Relaxed point defects in CaAg2Te2 (P-3m1)

Each is one defect in a periodic cell, named by the atoms that it adds and removes. Nearby atoms may have rearranged, and its site needn't be the most stable one. Unless it was free, the lattice is the bulk crystal's, which may come from another functional.

One Ca vacancy (Ag24Ca11Te24), relaxed in r2SCAN+rVV10:
59
Lattice="9.1012 0 -7.5393 -4.5506 7.8819 -7.5393 9.1012 15.7637 -7.5393" pbc="T T T"
Ag 13.646 21.017 -19.685
Ag 13.784 18.343 -17.955
Ag 9.108 18.385 -18.015
Te 9.102 21.01 -16.869
Te 9.097 13.125 -16.846
Te 15.991 17.043 -16.807
Te 6.816 17.088 -16.85
Te 11.391 17.08 -16.845
Ca 6.802 11.778 -15.074
Ca 11.376 11.823 -15.075
Ca 9.1 15.766 -15.078
Ca 13.703 15.772 -15.071
Ca 6.794 19.747 -15.077
Te 4.549 10.438 -13.349
Te 9.106 10.507 -13.29
Te 6.821 14.446 -13.312
Te 11.382 14.453 -13.308
Te 15.994 14.49 -13.348
Te 4.543 18.385 -13.294
Te 9.094 18.399 -13.31
Ag 2.282 9.197 -12.151
Ag 6.82 9.189 -12.152
Ag 4.572 13 -12.2
Ag 13.763 13.229 -12.206
Ag 11.38 9.201 -12.143
Ag 9.106 13.14 -12.094
Ag 2.278 17.074 -12.136
Ag 6.821 17.07 -12.091
Ag 11.369 17.088 -12.093
Ag 2.28 6.563 -10.525
Ag 6.827 6.582 -10.528
Ag 11.379 6.572 -10.477
Ag 4.537 10.512 -10.525
Ag 2.271 14.449 -10.483
Ag 11.366 14.449 -10.465
Ag 6.819 14.457 -10.47
Ag -0.113 10.425 -10.415
Ag 9.079 10.653 -10.416
Te 4.554 5.252 -9.306
Te 9.105 5.262 -9.331
Te -2.341 9.158 -9.27
Te 2.266 9.196 -9.308
Te 6.827 9.205 -9.309
Te 4.539 13.142 -9.323
Te 9.097 13.214 -9.27
Ca 2.274 3.943 -7.539
Ca 6.854 3.902 -7.545
Ca -0.053 7.876 -7.543
Ca 4.549 7.885 -7.539
Ca 9.1 7.883 -7.543
Ca 6.846 11.872 -7.544
Te -2.347 6.605 -5.812
Te 2.261 6.567 -5.77
Te 6.834 6.561 -5.773
Te 4.556 10.523 -5.769
Te 4.548 2.64 -5.749
Ag -0.136 5.311 -4.667
Ag 4.548 5.264 -4.599
Ag 0.003 2.623 -2.928
